Relaxed structures from a DFT study of these cases:
- an O vacancy with 2 La in place of 2 Hf beside it near the interface of amorphous HfO2 on amorphous In2O3
- an O vacancy near the interface of amorphous HfO2 on amorphous In2O3

They can include metastable forms and reference structures, such as a clean host or a free molecule. Learned potentials proposed many of the starting structures, and made any amorphous part.

A periodic cell (Hf38In52La2O157, charge +2), relaxed in r2SCAN:
249
Lattice="11 0 0 0 11 0 0 0 26.2338" pbc="T T T"
O 7.813 3.695 -0.002
O 10.872 9.526 0.008
O 9.527 7.158 0.236
Hf 7.703 8.2 0.199
O 5.86 9.483 0.236
O 0.02 4.636 0.449
Hf 5.664 5.475 0.365
In 1.86 5.739 0.532
O 3.97 6.451 0.522
In 9.831 0.264 0.639
O 1.081 0.84 0.58
O 7.727 0.929 0.761
O 2.742 3.707 0.993
O 2.827 9.677 1.121
In 5.739 0.341 1.396
In 0.788 2.939 1.421
In 4.356 8.293 1.424
O 3.796 1.281 1.588
O 6.566 7.191 1.663
O 8.678 9.359 1.651
O 9.928 2.013 1.897
In 10.733 8.312 1.885
In 7.933 2.851 2.068
O 5.609 4.577 2.127
O 1.523 7.225 2.074
In 2.148 0.142 2.459
O 6.115 1.988 2.682
In 4.215 3.043 2.715
O 1.035 4.715 2.93
O 0.22 10.158 3.04
O 8.263 4.694 3.05
O 5.619 10.094 3.179
O 1.391 1.933 3.285
In 7.482 9.095 3.297
O 4.291 7.42 3.374
In 6.491 5.904 3.479
In 10.166 5.303 3.596
O 10.014 7.428 3.714
In 2.388 6.377 3.758
In 10.321 1.406 3.909
O 8.281 1.948 4.104
O 3.541 4.453 4.192
O 7.134 7.538 4.528
O 2.698 10.488 4.478
In 6.362 0.874 4.57
O 4.362 1.911 4.653
In 1.621 3.549 4.668
O 10.471 3.382 4.828
In 4.249 8.961 4.827
O 7.912 10.363 4.885
In 0.81 9.5 4.983
O 2.261 7.977 5.249
O 6.424 4.913 5.416
In 8.289 3.529 5.503
O 9.223 5.439 5.635
O 1.321 5.535 5.556
In 8.951 7.463 5.636
O 10.761 0.403 5.661
In 4.826 3.596 5.832
In 3.233 0.762 6.118
O 5.124 10.568 6.133
O 6.716 2.293 6.249
O 1.887 2.471 6.437
O 10.387 8.811 6.431
O 4.62 7.788 6.607
In 9.037 10.491 6.584
In 10.782 4.826 6.909
In 2.652 6.63 6.952
In 6.014 6.219 7.127
O 7.568 7.774 7.184
O 4.182 5.068 7.25
In 0.37 1.497 7.498
O 4.244 2.191 7.478
O 9.68 3.01 7.45
O 1.924 10.764 7.588
In 5.766 9.21 7.811
In 6.031 1.233 7.899
O 7.46 10.653 8.002
O 1.545 4.873 8.109
O 10.044 6.267 8.26
O 10.192 10.986 8.334
In 2.967 3.482 8.49
O 1.709 7.573 8.535
In 0.435 9.179 8.511
O 7.267 4.999 8.584
O 4.771 10.777 9.018
In 8.26 7.026 9.055
O 5.918 7.515 9.064
O 1.546 2.007 9.33
In 8.767 3.47 9.323
In 2.728 0.181 9.57
In 0.686 5.973 9.627
O 9.602 8.684 9.577
O 6.623 2.161 9.687
In 8.719 10.7 9.847
In 6.031 4.261 10.14
O 4.048 3.951 10.169
O 10.431 4.345 10.15
O 9.378 1.702 10.544
O 1.387 9.848 10.451
O 6.818 9.926 10.732
In 5.654 0.668 10.93
In 0.403 2.744 11.003
In 5.621 7.762 11.073
O 7.871 7.197 11.181
O 7.821 4.066 11.254
O 3.544 7.251 11.296
O 3.676 0.871 11.35
O 0.505 6.994 11.412
O 1.698 4.518 11.474
O 5.696 5.696 11.69
In 9.737 8.091 11.66
In 3.621 5.199 11.896
In 2.009 8.46 11.897
O 9.267 10.169 11.851
In 8.354 2.388 12.348
O 1.068 1.538 12.631
O 6.791 0.936 12.762
In 0.226 5.264 12.809
In 7.573 5.643 12.764
In 7.367 9.889 12.801
O 10.205 3.459 12.89
In 3.097 2.013 12.981
O 5.731 8.629 13.002
In 10.728 10.929 13.1
O 4.385 3.549 13.152
O 9.473 6.509 13.244
O 0.248 8.916 13.258
O 3.092 8.868 13.682
O 9.351 1.304 13.919
O 7.122 3.852 14.002
O 3.855 5.926 14.124
O 1.499 3.944 14.248
O 8.619 8.934 14.269
O 6.395 6.321 14.51
O 0.779 6.457 14.488
Hf 4.661 7.8 14.536
O 3.704 0.849 14.584
Hf 0.151 2.559 14.64
Hf 5.235 4.377 14.803
Hf 10.248 7.714 14.797
In 2.256 10.243 14.907
O 0.663 0.482 15.003
La 7.901 2.309 15.542
Hf 2.279 5.58 15.511
O 9.833 3.739 15.713
O 5.936 8.471 15.928
O 3.471 3.995 16.014
O 0.75 8.758 16.022
O 9.088 6.472 16.092
O 5.669 2.697 16.197
O 3.127 7.362 16.179
La 8.203 10.166 16.178
Hf 4.582 0.791 16.385
Hf 7.074 6.931 16.451
O 10.408 9.098 16.53
O 9.522 0.951 16.602
O 1.025 2.481 16.598
O 3.498 9.972 16.56
O 5.657 5.435 16.687
O 6.242 0.002 17.199
Hf 9.385 4.808 17.317
O 1.538 5.214 17.352
Hf 0.204 0.974 17.607
O 8.008 3.39 17.615
Hf 2.494 3.375 17.737
O 8.005 8.444 17.656
Hf 2.348 8.535 17.668
O 3.414 1.392 17.752
Hf 6.199 4.123 18.048
O 7.576 5.801 18.24
O 1.307 10.375 18.16
O 0.554 7.605 18.263
O 4.368 3.549 18.612
Hf 9.899 8.719 18.846
O 8.502 10.505 18.776
O 10.555 4.584 18.874
Hf 6.551 9.93 18.993
O 10.071 1.706 19.148
O 1.472 1.893 19.113
O 2.99 6.768 19.218
O 3.294 9.299 19.33
Hf 1.109 5.979 19.439
O 5.896 8.091 19.367
Hf 2.879 0.326 19.507
O 2.15 4.16 19.696
O 5.038 0.069 19.762
O 9.097 7.306 19.91
O 6.115 4.587 20.096
Hf 7.151 6.542 20.211
Hf 0.186 3.094 20.257
O 10.397 9.959 20.339
Hf 8.928 0.685 20.469
Hf 4.033 7.798 20.511
O 7.217 1.907 20.615
Hf 4.104 3.736 20.593
O 0.515 7.497 20.774
O 3.6 1.806 20.889
O 7.167 10.33 20.997
O 0.248 5.015 21.274
O 8.416 5.245 21.264
O 1.859 10.87 21.261
O 9.548 2.605 21.423
O 5.478 6.76 21.447
Hf 5.648 0.875 21.563
Hf 7.472 3.586 21.849
Hf 0.808 9.205 21.785
Hf 9.877 6.616 21.907
O 3.209 4.858 21.988
O 7.803 7.682 21.987
O 2.794 8.144 22.028
O 1.079 2.587 22.058
O 5.387 2.926 22.164
O 9.295 0.223 22.414
O 10.001 8.611 22.693
O 4.247 10.97 22.694
Hf 2.46 1.146 22.872
Hf 8.034 9.641 22.884
Hf 1.308 4.523 23.091
O 6.443 4.879 23.173
Hf 10.213 1.879 23.349
O 0.631 6.532 23.298
Hf 6.494 6.882 23.381
O 6.767 0.403 23.489
O 8.178 2.871 23.555
Hf 4.444 4.492 23.645
O 6.155 8.911 23.603
O 0.787 0.684 23.847
O 2.998 2.913 23.832
O 1.177 9.119 23.831
O 9.177 6.345 23.899
O 4.562 6.531 23.916
Hf 2.641 7.397 24.004
O 10.742 3.751 24.068
O 2.525 5.311 24.546
Hf 5.029 10.365 24.515
Hf 10.49 7.938 24.707
O 8.566 9.079 24.798
O 3.138 0.483 24.858
O 3.551 8.975 24.906
O 9.34 1.207 25.062
Hf 7.419 1.867 25.138
In 9.403 4.875 25.416
O 6.887 6.613 25.406
O 5.028 3.917 25.5
O 5.493 1.161 25.593
O 1.329 7.48 25.632
Hf 1.8 10.12 25.602
In 3.572 2.284 25.887

A periodic cell (Hf38In52La2O157, charge +4), relaxed in r2SCAN:
249
Lattice="11 0 0 0 11 0 0 0 26.2338" pbc="T T T"
O 10.864 9.548 0.008
O 7.773 3.798 0.072
O 9.556 7.165 0.246
Hf 7.705 8.182 0.216
O 5.845 9.431 0.318
Hf 5.83 5.388 0.376
O 0.032 4.643 0.496
In 1.909 5.7 0.469
O 4.076 6.333 0.502
O 1.058 0.868 0.606
In 9.802 0.274 0.663
O 7.71 0.968 0.781
O 2.749 3.694 1.017
O 2.771 9.714 1.112
In 4.197 8.24 1.255
In 5.734 0.318 1.432
In 0.786 2.935 1.436
O 3.798 1.276 1.618
O 6.763 7.024 1.645
O 8.697 9.379 1.648
In 10.79 8.285 1.844
O 9.921 2.028 1.939
O 1.628 7.22 2.009
In 7.928 2.87 2.115
O 5.68 4.519 2.165
In 2.139 0.156 2.476
O 6.13 1.964 2.723
In 4.239 3.036 2.729
O 1.076 4.732 2.984
O 0.251 10.111 3.039
O 1.383 1.94 3.329
O 8.285 4.653 3.292
O 4.388 7.423 3.272
In 7.522 9.127 3.292
O 5.668 10.141 3.275
In 6.433 5.956 3.485
In 10.23 5.313 3.688
In 2.479 6.347 3.677
O 10.089 7.42 3.734
In 10.331 1.429 3.955
O 8.303 1.927 4.144
O 3.575 4.48 4.208
O 7.147 7.577 4.535
O 2.721 10.474 4.499
In 6.402 0.881 4.594
O 4.354 1.935 4.676
In 1.657 3.554 4.697
In 4.321 8.981 4.74
O 10.482 3.418 4.899
O 7.964 10.337 4.916
In 0.835 9.436 4.952
O 2.329 7.929 5.14
In 8.276 3.636 5.408
O 6.419 4.971 5.422
O 1.333 5.502 5.646
In 8.95 7.488 5.6
O 10.812 0.378 5.678
In 4.86 3.606 5.845
O 9.293 5.489 5.907
In 3.243 0.764 6.116
O 5.171 10.62 6.166
O 6.746 2.367 6.254
O 1.897 2.508 6.497
O 4.68 7.814 6.537
O 10.439 8.762 6.458
In 9.092 10.469 6.59
In 2.731 6.637 6.839
In 10.881 4.749 7.038
In 6.038 6.231 7.122
O 4.201 5.077 7.271
O 7.648 7.706 7.253
In 0.389 1.471 7.52
O 4.267 2.183 7.48
O 9.78 2.98 7.567
O 1.946 10.787 7.618
In 6.047 1.199 7.83
In 5.78 9.215 7.802
O 7.493 10.637 7.99
O 1.579 4.879 8.269
O 1.757 7.611 8.385
O 10.211 10.955 8.366
In 2.979 3.438 8.472
In 0.469 9.198 8.518
O 7.244 5.014 8.608
O 10.15 5.801 8.946
O 4.791 10.776 9.01
In 8.22 6.97 9.146
O 5.854 7.513 9.054
In 8.613 3.343 9.282
O 1.524 2.016 9.368
O 9.621 8.59 9.536
In 2.747 0.177 9.582
O 6.653 2.175 9.612
In 8.726 10.649 9.829
In 1.42 6.155 9.856
O 10.104 4.734 9.999
In 5.969 4.276 10.139
O 3.998 3.909 10.209
O 1.432 9.796 10.439
O 9.426 1.763 10.538
O 6.839 9.905 10.687
In 5.696 0.654 10.877
In 0.373 2.79 10.975
In 5.492 7.715 11.042
O 3.284 7.073 11.109
O 7.806 7.218 11.218
O 3.721 0.813 11.34
O 7.741 4.059 11.254
O 1.608 4.564 11.379
O 0.493 7.029 11.46
In 9.716 8.078 11.65
O 5.62 5.703 11.699
O 9.274 10.168 11.815
In 3.593 5.094 12.002
In 1.979 8.491 11.991
In 8.322 2.414 12.353
O 1.084 1.573 12.598
O 6.812 0.903 12.712
O 10.218 3.509 12.703
In 0.191 5.324 12.841
In 7.526 5.653 12.779
In 7.333 9.827 12.759
O 5.64 8.594 12.931
In 3.13 1.894 12.982
In 10.713 10.97 13.08
O 4.348 3.489 13.194
O 9.435 6.537 13.246
O 0.227 8.963 13.279
O 3.092 8.862 13.696
O 9.387 1.399 13.888
O 7.103 3.848 13.996
O 3.83 5.92 14.101
O 1.458 4.018 14.201
O 8.588 8.968 14.246
O 6.359 6.323 14.52
O 0.764 6.517 14.496
O 3.725 0.781 14.592
Hf 0.163 2.582 14.628
Hf 4.657 7.788 14.57
Hf 5.218 4.361 14.843
Hf 10.223 7.755 14.806
In 2.229 10.225 14.948
O 0.673 0.514 14.954
Hf 2.251 5.601 15.521
La 7.898 2.304 15.551
O 9.823 3.762 15.653
O 5.961 8.494 15.903
O 3.442 4.011 16.006
O 0.741 8.78 16.023
O 9.066 6.484 16.074
O 5.652 2.689 16.186
O 3.131 7.366 16.172
La 8.17 10.162 16.2
Hf 4.574 0.78 16.409
Hf 7.074 6.938 16.476
O 10.397 9.125 16.516
O 9.518 0.95 16.582
O 1.01 2.488 16.575
O 3.489 9.96 16.579
O 5.655 5.428 16.699
O 6.231 0.013 17.229
Hf 9.391 4.817 17.295
O 1.502 5.216 17.341
Hf 0.181 0.993 17.625
O 8.015 3.403 17.592
Hf 2.482 3.383 17.746
O 8.013 8.443 17.657
Hf 2.333 8.538 17.691
O 3.389 1.401 17.752
Hf 6.208 4.128 18.074
O 7.584 5.806 18.244
O 0.525 7.606 18.238
O 1.275 10.384 18.165
O 4.362 3.562 18.606
O 8.493 10.514 18.792
O 10.535 4.597 18.87
Hf 9.9 8.74 18.87
Hf 6.539 9.954 19.031
O 1.453 1.922 19.11
O 10.047 1.729 19.156
O 2.956 6.816 19.18
O 3.279 9.332 19.333
Hf 1.083 5.994 19.432
O 5.885 8.11 19.353
Hf 2.864 0.351 19.525
O 2.144 4.189 19.69
O 5.025 0.094 19.784
O 9.073 7.34 19.925
O 6.108 4.603 20.1
Hf 7.145 6.561 20.219
Hf 0.164 3.114 20.269
O 10.388 9.994 20.357
Hf 8.918 0.702 20.493
Hf 4.014 7.819 20.494
O 7.208 1.933 20.634
Hf 4.099 3.756 20.597
O 0.49 7.53 20.744
O 3.587 1.83 20.9
O 7.158 10.358 21.025
O 0.234 5.034 21.269
O 8.409 5.264 21.269
O 1.844 10.9 21.272
O 9.537 2.623 21.449
O 5.459 6.785 21.425
Hf 5.641 0.905 21.582
Hf 0.799 9.225 21.782
Hf 7.466 3.613 21.876
Hf 9.869 6.636 21.913
O 3.202 4.87 21.989
O 7.789 7.698 22.008
O 2.781 8.182 22.009
O 1.067 2.607 22.065
O 5.378 2.951 22.175
O 9.288 0.247 22.444
O 9.997 8.628 22.694
O 4.24 10.992 22.714
Hf 2.449 1.174 22.883
Hf 8.039 9.657 22.912
Hf 1.307 4.541 23.083
O 6.424 4.918 23.168
O 0.669 6.567 23.258
Hf 10.201 1.905 23.38
Hf 6.434 6.925 23.367
O 6.762 0.45 23.526
O 8.171 2.927 23.602
O 6.147 8.954 23.617
Hf 4.434 4.51 23.657
O 2.992 2.934 23.841
O 1.178 9.151 23.83
O 0.782 0.716 23.886
O 9.24 6.352 23.916
O 4.515 6.565 23.869
Hf 2.619 7.422 23.983
O 10.756 3.774 24.091
Hf 5.011 10.386 24.524
O 2.522 5.322 24.551
Hf 10.492 7.954 24.706
O 8.571 9.084 24.811
O 3.133 0.511 24.864
O 3.541 8.979 24.957
O 9.318 1.251 25.096
Hf 7.389 1.888 25.153
In 9.43 4.896 25.442
O 6.881 6.643 25.363
O 5.078 3.874 25.482
O 5.485 1.131 25.639
O 1.322 7.47 25.625
Hf 1.763 10.181 25.584
In 3.587 2.293 25.901

A periodic cell (Hf38In52La2O157, charge +2), relaxed in HSE06:
249
Lattice="11 0 0 0 11 0 0 0 26.2338" pbc="T T T"
O 7.811 3.683 0.016
O 10.857 9.527 0.011
Hf 7.708 8.161 0.221
O 9.528 7.181 0.274
O 5.806 9.455 0.295
O 10.994 4.594 0.434
Hf 5.688 5.463 0.356
In 1.846 5.677 0.486
O 3.97 6.411 0.499
O 1.033 0.854 0.594
In 9.8 0.251 0.662
O 7.701 0.926 0.766
O 2.703 3.677 0.994
O 2.75 9.698 1.117
In 4.225 8.279 1.322
In 5.71 0.339 1.415
In 0.746 2.917 1.428
O 3.77 1.284 1.608
O 6.609 7.079 1.606
O 8.65 9.386 1.648
O 9.891 1.988 1.945
In 10.764 8.287 1.858
O 1.546 7.162 2.031
In 7.906 2.842 2.06
O 5.597 4.575 2.13
In 2.103 0.151 2.466
O 6.1 1.99 2.685
In 4.217 3.05 2.705
O 0.965 4.674 2.928
O 0.245 10.083 3.032
O 8.21 4.649 3.179
O 5.629 10.177 3.241
O 1.322 1.921 3.307
O 4.303 7.472 3.314
In 7.49 9.221 3.305
In 6.391 5.989 3.449
In 10.143 5.318 3.594
In 2.395 6.373 3.717
O 10.017 7.404 3.667
In 10.272 1.479 3.984
O 8.242 1.982 4.122
O 3.503 4.481 4.145
O 7.143 7.607 4.442
O 2.681 10.522 4.501
In 6.335 0.923 4.612
In 1.614 3.55 4.642
O 4.343 1.979 4.664
In 4.244 9.007 4.79
O 10.437 3.426 4.917
O 7.911 10.426 4.917
In 0.803 9.514 4.977
O 2.266 7.981 5.178
In 8.129 3.696 5.318
O 6.334 5.028 5.388
O 1.31 5.544 5.521
In 8.914 7.507 5.558
O 10.746 0.419 5.68
O 9.208 5.494 5.669
In 4.787 3.656 5.835
In 3.235 0.808 6.131
O 5.1 10.626 6.117
O 6.687 2.405 6.259
O 1.875 2.491 6.416
O 10.358 8.817 6.384
O 4.61 7.873 6.596
In 9.037 10.5 6.608
In 10.787 4.752 6.821
In 2.631 6.66 6.871
O 7.574 7.812 7.143
O 4.129 5.151 7.185
In 5.965 6.295 7.16
In 0.383 1.522 7.534
O 4.237 2.264 7.487
O 1.933 10.822 7.618
O 9.863 3.044 7.678
In 5.73 9.33 7.797
In 6.053 1.366 7.969
O 7.456 10.748 7.998
O 1.496 4.896 8.099
O 1.575 7.583 8.373
O 10.19 10.992 8.354
In 2.948 3.541 8.499
O 9.815 5.876 8.467
In 0.496 9.3 8.527
O 7.182 5.104 8.588
In 8.193 7.145 9.039
O 4.772 10.855 9.02
O 5.928 7.663 9.056
O 1.572 2.033 9.343
In 9.044 3.938 9.384
In 0.628 6.085 9.522
O 9.7 8.619 9.54
In 2.778 0.251 9.608
O 6.502 2.169 9.817
In 8.719 10.795 9.862
O 4.078 4.204 10.045
In 6.087 4.24 10.148
O 1.51 9.813 10.405
O 10.712 4.458 10.539
O 9.427 1.776 10.561
O 6.841 10.033 10.72
In 5.604 0.706 11.044
In 0.42 2.58 11.055
In 5.649 7.768 11.075
O 7.931 4.129 11.212
O 7.897 7.272 11.169
O 3.583 7.247 11.308
O 3.636 1.013 11.393
O 0.64 6.92 11.397
In 9.818 8.059 11.618
O 5.774 5.717 11.666
O 1.969 4.04 11.843
O 9.315 10.139 11.791
In 3.702 5.219 11.88
In 2.048 8.457 11.899
In 8.378 2.407 12.336
O 1.021 1.401 12.707
In 0.278 5.149 12.708
O 6.842 0.933 12.789
In 7.605 5.669 12.763
In 7.419 9.886 12.76
In 2.971 2.314 12.959
O 10.208 3.405 12.994
O 5.759 8.655 12.981
O 4.545 3.588 13.116
O 9.517 6.482 13.166
O 0.259 8.857 13.194
In 10.648 10.846 13.208
O 3.121 8.934 13.646
O 9.305 1.253 13.944
O 7.191 3.88 13.987
O 3.863 5.929 14.114
O 8.689 8.962 14.234
O 1.526 3.838 14.37
O 0.777 6.359 14.436
O 6.398 6.332 14.497
Hf 4.666 7.814 14.521
O 3.685 1.063 14.557
Hf 0.132 2.504 14.687
In 2.349 10.443 14.732
Hf 5.279 4.396 14.787
Hf 10.257 7.638 14.755
O 0.625 0.418 15.085
La 7.918 2.324 15.539
Hf 2.298 5.545 15.5
O 9.838 3.704 15.773
O 5.949 8.47 15.9
O 3.516 3.996 16.02
O 0.662 8.735 15.978
O 9.068 6.434 16.064
O 3.135 7.37 16.127
O 5.707 2.715 16.195
La 8.214 10.14 16.169
Hf 4.604 0.852 16.349
O 3.491 10.031 16.416
Hf 7.077 6.929 16.457
O 9.495 0.93 16.603
O 1.026 2.454 16.64
O 10.362 8.983 16.553
O 5.676 5.446 16.688
O 6.235 10.993 17.187
Hf 9.372 4.792 17.345
O 1.619 5.213 17.375
Hf 2.311 8.64 17.492
Hf 0.175 0.964 17.615
O 7.995 3.382 17.633
Hf 2.513 3.345 17.734
O 7.994 8.437 17.654
O 3.453 1.366 17.762
Hf 6.197 4.129 18.047
O 1.301 10.384 18.106
O 7.581 5.795 18.247
O 0.652 7.607 18.272
O 4.38 3.529 18.612
O 8.527 10.468 18.787
O 10.589 4.572 18.861
Hf 9.944 8.686 18.863
Hf 6.572 9.899 18.974
O 1.469 1.824 19.124
O 10.053 1.706 19.154
O 3.243 9.207 19.217
Hf 1.178 5.957 19.437
O 5.908 8.071 19.363
Hf 2.873 0.277 19.494
O 3.11 6.519 19.466
O 2.131 4.07 19.698
O 5.013 10.959 19.793
O 9.082 7.301 19.916
O 6.114 4.579 20.101
Hf 0.193 3.069 20.248
Hf 7.151 6.53 20.221
O 10.435 9.951 20.332
Hf 8.927 0.663 20.477
Hf 4.043 7.808 20.514
O 7.214 1.885 20.635
Hf 4.1 3.731 20.584
O 0.486 7.484 20.745
O 3.632 1.773 20.866
O 7.176 10.318 20.997
O 0.26 4.988 21.267
O 8.418 5.224 21.27
O 1.895 10.824 21.263
O 9.555 2.569 21.439
Hf 5.64 0.851 21.548
O 5.484 6.771 21.452
Hf 0.816 9.169 21.787
Hf 7.461 3.574 21.861
Hf 9.887 6.591 21.902
O 3.195 4.797 22.008
O 7.806 7.65 22.019
O 2.782 8.155 22.032
O 1.081 2.55 22.057
O 5.382 2.914 22.159
O 9.298 0.188 22.419
O 10.002 8.578 22.692
O 4.256 10.976 22.72
Hf 2.47 1.135 22.863
Hf 8.033 9.615 22.893
Hf 1.315 4.497 23.073
O 6.428 4.875 23.169
O 0.673 6.524 23.249
Hf 10.214 1.843 23.351
Hf 6.437 6.887 23.37
O 6.77 0.39 23.516
O 8.181 2.87 23.577
Hf 4.434 4.465 23.648
O 6.137 8.914 23.603
O 2.998 2.887 23.844
O 1.156 9.094 23.846
O 0.802 0.653 23.853
O 9.257 6.297 23.928
O 4.522 6.513 23.899
Hf 2.609 7.38 24.001
O 10.759 3.703 24.059
O 2.511 5.283 24.544
Hf 5.009 10.352 24.532
Hf 10.477 7.911 24.712
O 8.55 9.034 24.795
O 3.134 0.487 24.869
O 3.515 8.968 24.935
O 9.333 1.181 25.073
Hf 7.409 1.825 25.13
In 9.408 4.784 25.37
O 6.876 6.61 25.37
O 5.025 3.891 25.502
O 5.481 1.132 25.614
O 1.292 7.416 25.624
Hf 1.756 10.159 25.574
In 3.568 2.279 25.895

A periodic cell (Hf38In52La2O157), relaxed in HSE06:
249
Lattice="11 0 0 0 11 0 0 0 26.2338" pbc="T T T"
O 7.823 3.685 0.014
O 10.849 9.523 0.049
Hf 7.691 8.157 0.234
O 9.495 7.122 0.254
O 5.814 9.478 0.295
O 0.005 4.572 0.438
Hf 5.618 5.488 0.353
O 3.91 6.445 0.535
In 9.837 0.264 0.649
O 1.076 0.858 0.589
In 1.815 5.69 0.553
O 7.748 0.885 0.804
O 2.727 3.675 1.016
O 2.76 9.697 1.136
In 5.736 0.353 1.428
In 0.779 2.917 1.439
In 4.264 8.301 1.364
O 3.792 1.282 1.64
O 6.551 7.136 1.657
O 8.668 9.308 1.695
O 9.932 1.977 1.937
In 10.736 8.308 1.901
In 7.958 2.852 2.061
O 5.606 4.598 2.131
O 1.499 7.196 2.079
In 2.136 0.155 2.479
O 6.14 2.014 2.679
In 4.235 3.065 2.714
O 1.048 4.71 2.924
O 8.336 4.701 2.992
O 0.248 10.13 3.07
O 5.667 10.18 3.245
O 1.379 1.934 3.308
O 4.223 7.549 3.334
In 7.481 9.146 3.339
In 6.617 5.876 3.438
In 10.205 5.291 3.623
O 10.065 7.396 3.729
In 2.396 6.413 3.762
In 10.32 1.441 3.949
O 8.291 2.004 4.133
O 3.543 4.48 4.185
O 7.203 7.528 4.49
O 2.709 10.524 4.498
In 6.39 0.92 4.58
O 4.391 1.967 4.66
In 1.641 3.572 4.665
O 10.5 3.401 4.828
In 4.249 9.01 4.829
O 7.951 10.409 4.902
In 0.842 9.531 5.01
O 2.279 7.997 5.275
O 6.471 4.933 5.395
In 8.331 3.532 5.572
O 1.333 5.55 5.552
In 9.005 7.46 5.619
O 10.772 0.422 5.674
O 9.26 5.437 5.662
In 4.857 3.649 5.822
In 3.264 0.812 6.112
O 5.14 10.618 6.129
O 6.726 2.324 6.264
O 1.893 2.493 6.432
O 10.413 8.828 6.423
O 4.685 7.843 6.579
In 9.071 10.491 6.601
In 2.68 6.644 6.949
In 10.819 4.845 6.955
In 6.066 6.263 7.101
O 4.233 5.131 7.207
O 7.639 7.777 7.167
O 9.684 3.021 7.416
In 0.412 1.501 7.515
O 4.267 2.241 7.466
O 1.97 10.81 7.566
In 5.809 9.257 7.789
In 6.047 1.262 7.9
O 7.493 10.69 7.981
O 1.613 4.915 8.093
O 10.124 6.309 8.275
O 10.239 10.991 8.335
In 2.983 3.492 8.491
O 1.745 7.573 8.527
In 0.474 9.172 8.54
O 7.301 5.028 8.558
In 8.342 7.053 9.042
O 5.967 7.566 9.019
O 4.821 10.804 8.994
O 1.59 2.023 9.343
In 8.782 3.451 9.309
In 2.789 0.211 9.539
O 9.661 8.708 9.602
O 6.619 2.209 9.672
In 0.749 5.957 9.665
O 10.531 4.257 9.947
In 8.787 10.721 9.864
O 4.082 4.035 10.114
In 6.074 4.301 10.121
O 1.504 9.836 10.371
O 9.363 1.731 10.541
O 6.92 10.012 10.709
In 5.728 0.692 10.934
In 0.426 2.794 11.048
In 5.684 7.72 11.014
O 7.943 7.182 11.133
O 7.881 4.116 11.208
O 3.748 0.894 11.304
O 3.602 7.255 11.3
O 0.54 7.025 11.415
O 1.673 4.615 11.469
O 5.742 5.688 11.673
In 9.783 8.113 11.731
O 9.347 10.191 11.848
In 3.635 5.198 11.871
In 2.063 8.491 11.852
In 8.371 2.466 12.353
O 1.083 1.557 12.651
O 6.86 0.949 12.759
O 10.252 3.575 12.817
In 7.644 5.668 12.767
In 7.455 9.92 12.807
In 0.248 5.393 12.923
O 5.884 8.596 12.867
In 3.12 1.964 12.951
O 4.39 3.511 13.072
O 0.377 8.945 13.239
O 9.494 6.638 13.295
In 10.647 10.882 13.301
O 3.238 8.951 13.55
O 9.428 1.452 13.884
O 7.157 3.799 13.932
O 3.821 5.873 14.032
O 1.503 4.025 14.23
O 8.913 9.25 14.297
O 6.325 6.223 14.43
Hf 4.707 7.766 14.354
O 3.754 0.848 14.552
Hf 0.167 2.627 14.595
Hf 5.256 4.313 14.728
O 0.707 6.423 14.736
In 2.312 10.261 14.806
O 0.723 0.574 15.043
Hf 10.422 7.937 15.073
La 7.925 2.229 15.548
Hf 2.362 5.559 15.523
O 6.087 8.519 15.54
O 9.782 3.734 15.668
O 1.103 8.862 15.798
O 3.46 3.895 15.951
O 5.692 2.676 16.127
O 8.936 6.466 16.068
O 3.372 7.292 16.134
La 8.079 9.97 16.349
Hf 4.601 0.816 16.391
Hf 6.974 6.889 16.416
O 3.594 10.013 16.507
O 9.431 0.809 16.576
O 0.918 2.539 16.61
O 5.632 5.365 16.63
O 9.851 8.748 16.958
O 6.219 0.085 17.312
Hf 9.322 4.82 17.269
O 1.749 5.22 17.422
Hf 2.359 8.597 17.361
Hf 0.128 0.944 17.527
O 7.992 3.362 17.573
O 3.331 1.337 17.709
Hf 2.478 3.287 17.712
O 7.131 8.352 17.807
Hf 6.187 4.091 18.019
O 1.202 10.328 18.145
O 7.55 5.748 18.215
O 0.797 7.517 18.209
O 4.348 3.506 18.567
O 10.577 4.589 18.78
O 8.485 10.279 18.902
Hf 10.223 8.711 18.985
O 9.968 1.679 19.087
O 1.371 1.772 19.089
Hf 6.485 9.866 19.058
O 3.125 9.056 19.286
Hf 1.193 5.914 19.409
Hf 2.749 0.206 19.45
O 2.037 3.993 19.677
O 3.207 6.204 19.709
O 4.841 10.995 19.69
O 5.762 8.18 19.81
O 9.066 7.348 19.852
O 6.06 4.661 20.002
Hf 0.116 3.06 20.188
Hf 7.11 6.595 20.152
O 10.512 10.101 20.438
Hf 8.861 0.652 20.468
Hf 4.013 3.977 20.506
O 7.145 1.971 20.568
Hf 3.967 7.713 20.648
O 0.448 7.612 20.651
O 3.547 1.882 20.784
O 7.037 10.466 21.064
O 0.198 5.048 21.212
Hf 5.437 1.042 21.288
O 8.329 5.285 21.271
O 1.992 10.804 21.318
O 9.507 2.588 21.392
O 5.427 6.564 21.546
Hf 7.398 3.616 21.862
Hf 9.82 6.657 21.858
Hf 0.814 9.218 21.862
O 1.018 2.592 22.046
O 5.287 3.081 22.03
O 7.757 7.693 21.98
O 3.068 4.82 22.064
O 2.729 8.155 22.144
O 9.209 0.229 22.423
O 9.968 8.615 22.694
O 4.407 0.202 22.758
Hf 2.466 1.205 22.846
Hf 7.959 9.653 22.933
Hf 1.224 4.558 23.063
O 0.608 6.574 23.222
Hf 10.183 1.868 23.316
O 6.446 4.82 23.301
Hf 6.45 6.849 23.357
O 8.08 2.733 23.498
Hf 4.392 4.478 23.639
O 6.053 8.868 23.571
O 0.786 0.662 23.776
O 6.935 0.191 23.923
O 2.992 2.895 23.875
O 9.183 6.323 23.89
O 1.116 9.098 23.914
O 10.644 3.756 24.023
O 4.512 6.496 23.976
Hf 2.595 7.372 24.084
Hf 5.043 10.375 24.55
O 2.43 5.287 24.562
Hf 10.438 7.912 24.708
O 8.539 8.997 24.81
O 3.126 0.477 24.852
O 3.509 8.974 24.963
O 9.412 1.273 25.11
Hf 7.438 1.79 25.168
In 9.382 4.859 25.425
O 6.841 6.623 25.407
O 4.956 3.936 25.516
Hf 1.774 10.159 25.603
O 5.459 1.197 25.669
O 1.238 7.391 25.653
In 3.567 2.272 25.907
